Relaxed structures from a DFT study of SiO2 (P3121); α-quartz structure, in compression along [0001]

They can include metastable forms, forms that only their symmetry keeps from distorting, and reference structures, such as a clean host or a free molecule. Many lattices were held, and may come from another functional.

The crystal (SiO2), relaxed in r2SCAN with its compressive strain held at 0.8% and its other strains free:
{"group": "P3_121", "cell": {"a": 4.92, "c": 5.369}, "sites": [["O", "6c", 0.1411, 0.7287, 0.4486], ["Si", "3a", 0, 0.4674, "2/3"]]}

The crystal (SiO2), relaxed in r2SCAN with its compressive strain held at 2% and its other strains free:
{"group": "P3_121", "cell": {"a": 4.93, "c": 5.304}, "sites": [["O", "6c", 0.1392, 0.727, 0.9462], ["Si", "3b", 0, 0.4661, "1/6"]]}

The crystal (SiO2), relaxed in r2SCAN with its compressive strain held at 4% and its other strains free:
{"group": "P3_121", "cell": {"a": 4.951, "c": 5.196}, "sites": [["O", "6c", 0.137, 0.7253, 0.4427], ["Si", "3a", 0, 0.4642, "2/3"]]}

The crystal (SiO2), relaxed in r2SCAN with its compressive strain held at 6% and its other strains free:
{"group": "P3_121", "cell": {"a": 4.981, "c": 5.087}, "sites": [["O", "6c", 0.1363, 0.7247, 0.44], ["Si", "3a", 0, 0.4631, "2/3"]]}

The crystal (SiO2), relaxed in r2SCAN with its compressive strain held at 8% and its other strains free:
{"group": "P3_121", "cell": {"a": 5.016, "c": 4.979}, "sites": [["O", "6c", 0.1367, 0.7254, 0.4379], ["Si", "3a", 0, 0.4626, "2/3"]]}

The crystal (SiO2), relaxed in r2SCAN with its compressive strain held at 10% and its other strains free:
{"group": "P3_121", "cell": {"a": 5.06, "c": 4.871}, "sites": [["O", "6c", 0.1387, 0.7272, 0.4367], ["Si", "3a", 0, 0.463, "2/3"]]}

The crystal (SiO2), relaxed in r2SCAN with its compressive strain held at 12% and its other strains free:
{"group": "P3_121", "cell": {"a": 5.114, "c": 4.763}, "sites": [["O", "6c", 0.1422, 0.7303, 0.4363], ["Si", "3a", 0, 0.4642, "2/3"]]}

The crystal (SiO2), relaxed in r2SCAN with its compressive strain held at 14% and its other strains free:
{"group": "P3_121", "cell": {"a": 5.175, "c": 4.654}, "sites": [["O", "6c", 0.1469, 0.7344, 0.4369], ["Si", "3a", 0, 0.4663, "2/3"]]}

The crystal (SiO2), relaxed in r2SCAN with its compressive strain held at 16% and its other strains free:
{"group": "P3_121", "cell": {"a": 5.243, "c": 4.546}, "sites": [["O", "6c", 0.1525, 0.7395, 0.4387], ["Si", "3a", 0, 0.4691, "2/3"]]}

The crystal (SiO2), relaxed in r2SCAN with its compressive strain held at 18% and its other strains free:
{"group": "P3_121", "cell": {"a": 5.315, "c": 4.438}, "sites": [["O", "6c", 0.1591, 0.7454, 0.9415], ["Si", "3b", 0, 0.4725, "1/6"]]}

The crystal (SiO2), relaxed in r2SCAN with its compressive strain held at 22% and its other strains free:
{"group": "P3_121", "cell": {"a": 5.466, "c": 4.221}, "sites": [["O", "6c", 0.174, 0.759, 0.4517], ["Si", "3a", 0, 0.4808, "2/3"]]}

The crystal (SiO2), relaxed in r2SCAN with its compressive strain held at 24% and its other strains free:
{"group": "P3_121", "cell": {"a": 5.538, "c": 4.113}, "sites": [["O", "6c", 0.1819, 0.7664, 0.4595], ["Si", "3a", 0, 0.4852, "2/3"]]}

The crystal (SiO2), relaxed in r2SCAN with its compressive strain held at 20% and its other strains free:
{"group": "P3_121", "cell": {"a": 5.395, "c": 4.33}, "sites": [["O", "6c", 0.1671, 0.7526, 0.4466], ["Si", "3a", 0, 0.4769, "2/3"]]}

The crystal (SiO2), relaxed in r2SCAN with its compressive strain held at 19% and its other strains free:
{"group": "P3_121", "cell": {"a": 5.355, "c": 4.384}, "sites": [["O", "6c", 0.163, 0.7489, 0.4437], ["Si", "3a", 0, 0.4746, "2/3"]]}

The crystal (SiO2), relaxed in PBEsol with its compressive strain held at 0.8% and its other strains free:
{"group": "P3_121", "cell": {"a": 4.954, "c": 5.399}, "sites": [["O", "6c", 0.1427, 0.7307, 0.9495], ["Si", "3b", 0, 0.4688, "1/6"]]}

The crystal (SiO2), relaxed in PBEsol with its compressive strain held at 2% and its other strains free:
{"group": "P3_121", "cell": {"a": 4.963, "c": 5.333}, "sites": [["O", "6c", 0.1405, 0.7289, 0.447], ["Si", "3a", 0, 0.4674, "2/3"]]}

The crystal (SiO2), relaxed in PBEsol with its compressive strain held at 4% and its other strains free:
{"group": "P3_121", "cell": {"a": 4.981, "c": 5.224}, "sites": [["O", "6c", 0.1376, 0.7265, 0.443], ["Si", "3a", 0, 0.4653, "2/3"]]}

The crystal (SiO2), relaxed in PBEsol with its compressive strain held at 6% and its other strains free:
{"group": "P3_121", "cell": {"a": 5.008, "c": 5.116}, "sites": [["O", "6c", 0.1366, 0.7258, 0.4401], ["Si", "3a", 0, 0.464, "2/3"]]}

The crystal (SiO2), relaxed in PBEsol with its compressive strain held at 8% and its other strains free:
{"group": "P3_121", "cell": {"a": 5.042, "c": 5.007}, "sites": [["O", "6c", 0.1366, 0.726, 0.9377], ["Si", "3b", 0, 0.4634, "1/6"]]}

The crystal (SiO2), relaxed in PBEsol with its compressive strain held at 10% and its other strains free:
{"group": "P3_121", "cell": {"a": 5.085, "c": 4.898}, "sites": [["O", "6c", 0.1385, 0.7278, 0.4364], ["Si", "3a", 0, 0.4636, "2/3"]]}

The crystal (SiO2), relaxed in PBEsol with its compressive strain held at 12% and its other strains free:
{"group": "P3_121", "cell": {"a": 5.137, "c": 4.789}, "sites": [["O", "6c", 0.1415, 0.7306, 0.9357], ["Si", "3b", 0, 0.4647, "1/6"]]}

The crystal (SiO2), relaxed in PBEsol with its compressive strain held at 14% and its other strains free:
{"group": "P3_121", "cell": {"a": 5.197, "c": 4.68}, "sites": [["O", "6c", 0.146, 0.7346, 0.9361], ["Si", "3b", 0, 0.4666, "1/6"]]}

The crystal (SiO2), relaxed in PBEsol with its compressive strain held at 16% and its other strains free:
{"group": "P3_121", "cell": {"a": 5.263, "c": 4.571}, "sites": [["O", "6c", 0.1513, 0.7394, 0.4375], ["Si", "3a", 0, 0.4693, "2/3"]]}

The crystal (SiO2), relaxed in PBEsol with its compressive strain held at 18% and its other strains free:
{"group": "P3_121", "cell": {"a": 5.334, "c": 4.462}, "sites": [["O", "6c", 0.1576, 0.7451, 0.4402], ["Si", "3a", 0, 0.4725, "2/3"]]}

The crystal (SiO2), relaxed in PBEsol with its compressive strain held at 22% and its other strains free:
{"group": "P3_121", "cell": {"a": 5.482, "c": 4.245}, "sites": [["O", "6c", 0.1718, 0.7582, 0.4494], ["Si", "3a", 0, 0.4803, "2/3"]]}

The crystal (SiO2), relaxed in PBEsol with its compressive strain held at 24% and its other strains free:
{"group": "P3_121", "cell": {"a": 5.553, "c": 4.136}, "sites": [["O", "6c", 0.1792, 0.7651, 0.4564], ["Si", "3a", 0, 0.4844, "2/3"]]}

The crystal (SiO2), relaxed in PBEsol with its compressive strain held at 20% and its other strains free:
{"group": "P3_121", "cell": {"a": 5.409, "c": 4.354}, "sites": [["O", "6c", 0.1647, 0.7516, 0.4443], ["Si", "3a", 0, 0.4763, "2/3"]]}

The crystal (SiO2), relaxed in PBEsol with its compressive strain held at 26% and its other strains free:
{"group": "P3_121", "cell": {"a": 5.623, "c": 4.027}, "sites": [["O", "6c", 0.1872, 0.7726, 0.4654], ["Si", "3a", 0, 0.4889, "2/3"]]}

The crystal (SiO2), relaxed in RPBE with its compressive strain held at 0.8% and its other strains free:
{"group": "P3_121", "cell": {"a": 5.103, "c": 5.534}, "sites": [["O", "6c", 0.1736, 0.7577, 0.4718], ["Si", "3a", 0, 0.4835, "2/3"]]}

The crystal (SiO2), relaxed in RPBE with its compressive strain held at 2% and its other strains free:
{"group": "P3_121", "cell": {"a": 5.11, "c": 5.467}, "sites": [["O", "6c", 0.1689, 0.7533, 0.9674], ["Si", "3b", 0, 0.4811, "1/6"]]}

The crystal (SiO2), relaxed in RPBE with its compressive strain held at 4% and its other strains free:
{"group": "P3_121", "cell": {"a": 5.129, "c": 5.356}, "sites": [["O", "6c", 0.164, 0.7489, 0.4623], ["Si", "3a", 0, 0.4783, "2/3"]]}

The crystal (SiO2), relaxed in RPBE with its compressive strain held at 6% and its other strains free:
{"group": "P3_121", "cell": {"a": 5.154, "c": 5.244}, "sites": [["O", "6c", 0.1609, 0.7462, 0.4582], ["Si", "3a", 0, 0.4764, "2/3"]]}

The crystal (SiO2), relaxed in RPBE with its compressive strain held at 8% and its other strains free:
{"group": "P3_121", "cell": {"a": 5.18, "c": 5.133}, "sites": [["O", "6c", 0.1588, 0.7444, 0.9547], ["Si", "3b", 0, 0.4749, "1/6"]]}

The crystal (SiO2), relaxed in RPBE with its compressive strain held at 10% and its other strains free:
{"group": "P3_121", "cell": {"a": 5.217, "c": 5.021}, "sites": [["O", "6c", 0.1587, 0.7445, 0.4527], ["Si", "3a", 0, 0.4745, "2/3"]]}

The crystal (SiO2), relaxed in RPBE with its compressive strain held at 12% and its other strains free:
{"group": "P3_121", "cell": {"a": 5.261, "c": 4.909}, "sites": [["O", "6c", 0.1602, 0.7461, 0.4517], ["Si", "3a", 0, 0.4749, "2/3"]]}

The crystal (SiO2), relaxed in RPBE with its compressive strain held at 14% and its other strains free:
{"group": "P3_121", "cell": {"a": 5.31, "c": 4.798}, "sites": [["O", "6c", 0.1626, 0.7484, 0.4515], ["Si", "3a", 0, 0.4758, "2/3"]]}

The crystal (SiO2), relaxed in RPBE with its compressive strain held at 16% and its other strains free:
{"group": "P3_121", "cell": {"a": 5.367, "c": 4.686}, "sites": [["O", "6c", 0.1667, 0.7523, 0.4529], ["Si", "3a", 0, 0.4778, "2/3"]]}

The crystal (SiO2), relaxed in RPBE with its compressive strain held at 18% and its other strains free:
{"group": "P3_121", "cell": {"a": 5.427, "c": 4.575}, "sites": [["O", "6c", 0.1717, 0.7571, 0.456], ["Si", "3a", 0, 0.4804, "2/3"]]}

The crystal (SiO2), relaxed in RPBE with its compressive strain held at 20% and its other strains free:
{"group": "P3_121", "cell": {"a": 5.493, "c": 4.463}, "sites": [["O", "6c", 0.1779, 0.763, 0.4607], ["Si", "3a", 0, 0.4836, "2/3"]]}

The crystal (SiO2), relaxed in RPBE with its compressive strain held at 22% and its other strains free:
{"group": "P3_121", "cell": {"a": 5.562, "c": 4.351}, "sites": [["O", "6c", 0.1859, 0.7706, 0.4688], ["Si", "3a", 0, 0.4879, "2/3"]]}

The crystal (SiO2), relaxed in RPBE with its compressive strain held at 24% and its other strains free:
{"group": "P3_121", "cell": {"a": 5.628, "c": 4.24}, "sites": [["O", "6c", 0.1956, 0.78, 0.481], ["Si", "3a", 0, 0.4933, "2/3"]]}

The crystal (SiO2), relaxed in RPBE with its compressive strain held at 26% and its other strains free:
{"group": "P3_121", "cell": {"a": 5.679, "c": 4.128}, "sites": [["O", "6c", 0.2043, 0.7887, 0.9941], ["Si", "3b", 0, 0.4981, "1/6"]]}

The crystal (SiO2), relaxed in RPBE with its compressive strain held at 23% and its other strains free:
{"group": "P3_121", "cell": {"a": 5.598, "c": 4.296}, "sites": [["O", "6c", 0.1913, 0.7759, 0.4754], ["Si", "3a", 0, 0.4909, "2/3"]]}

The crystal (SiO2), relaxed in RPBE with its compressive strain held at 28% and its other strains free:
{"group": "P3_121", "cell": {"a": 5.72, "c": 4.017}, "sites": [["O", "6c", 0.2073, 0.7918, 0.4993], ["Si", "3a", 0, 0.4998, "2/3"]]}

The crystal (SiO2), relaxed in RPBE with its compressive strain held at 30% and its other strains free:
{"group": "P6_422", "cell": {"a": 5.76, "c": 3.905}, "sites": [["O", "6j", 0.2078, 0.4155, 0.5], ["Si", "3c", 0, 0.5, "1/3"]]}
